Relaxed structures: In0.75Ga0.25As0.75Sb0.25/Al0.1875Ga0.8125Sb on GaSb(001)

Each layer is strained to the substrate's lattice, and an alloy is one quasirandom cell.

A superlattice of the two layers (Al4As19Ga26In18Sb29), relaxed in r2SCAN:
96
Lattice="8.6394 0 0 0 8.6394 0 0 0 36.5844" pbc="T T T"
In 0.099 4.326 0.722
Ga 4.228 4.327 0.684
Ga 4.319 8.636 0.749
In 8.624 8.63 0.747
As 2.252 8.625 2.141
As 2.281 4.337 2.203
Sb 6.373 4.331 2.217
As 6.377 8.633 2.179
In 2.208 2.131 3.676
In 2.227 6.514 3.74
In 6.439 2.055 3.817
In 6.428 6.591 3.848
As 0.05 2.143 5.211
As 4.27 2.046 5.311
As 0.037 6.498 5.252
As 4.292 6.601 5.402
In 4.261 4.283 6.74
In 0.089 0.017 6.786
Ga 4.238 0.051 6.768
In 0.07 4.306 6.758
As 2.288 0.026 8.244
Sb 6.366 0.105 8.344
As 2.189 4.301 8.33
Sb 6.46 4.208 8.433
In 2.313 6.516 9.767
In 2.217 2.128 9.853
Ga 6.419 2.131 10.049
In 6.312 6.5 9.98
As 8.591 2.107 11.285
Sb 0.056 6.513 11.368
As 4.356 2.144 11.49
As 4.243 6.497 11.586
Ga 4.239 4.296 12.846
Ga 4.307 0.027 12.927
In 0.11 4.196 12.866
In 0.003 0.105 12.989
As 2.275 0.042 14.373
As 6.362 0.026 14.365
As 2.28 4.277 14.357
Sb 6.394 4.306 14.355
In 2.236 2.16 15.943
In 2.21 6.48 15.858
In 6.423 2.08 16.006
In 6.45 6.571 15.961
As 0.024 2.147 17.438
As 0.034 6.492 17.415
As 4.301 6.492 17.498
As 4.31 2.144 17.569
Ga 0.004 4.322 18.748
Al 0.028 8.635 18.74
Ga 4.321 4.332 18.817
Ga 4.296 8.621 18.851
Sb 2.148 4.325 20.317
Sb 6.496 4.327 20.311
Sb 6.5 8.63 20.305
Sb 2.142 8.633 20.353
Ga 6.482 2.154 21.832
Ga 6.486 6.483 21.846
Ga 2.159 2.166 21.852
Ga 2.154 6.472 21.864
Sb 4.324 2.163 23.381
Sb 8.635 2.161 23.376
Sb 4.324 6.476 23.386
Sb 8.635 6.476 23.39
Ga 4.32 0.001 24.924
Al 8.638 0.003 24.924
Ga 4.322 4.318 24.923
Al 8.636 4.316 24.926
Sb 2.165 0.001 26.468
Sb 6.473 0.001 26.47
Sb 2.168 4.318 26.463
Sb 6.47 4.318 26.464
Ga 2.162 2.163 28.004
Ga 6.473 2.166 28.001
Ga 2.161 6.476 28.002
Ga 6.474 6.473 27.999
Sb 4.32 2.162 29.529
Sb 8.634 2.171 29.538
Sb 4.32 6.478 29.527
Sb 8.634 6.47 29.539
Ga 4.327 0 31.048
Al 8.623 0.002 31.084
Ga -0.001 4.319 31.096
Ga 4.315 4.32 31.055
Sb 2.185 0.003 32.578
Sb 6.444 0.002 32.628
Sb 2.183 4.319 32.613
Sb 6.45 4.318 32.608
Ga 2.196 2.14 34.13
Ga 2.197 6.503 34.123
Ga 6.428 2.17 34.162
Ga 6.43 6.469 34.155
Sb 0.007 2.153 35.588
Sb 0.008 6.485 35.574
Sb 4.298 6.494 35.744
Sb 4.296 2.15 35.755
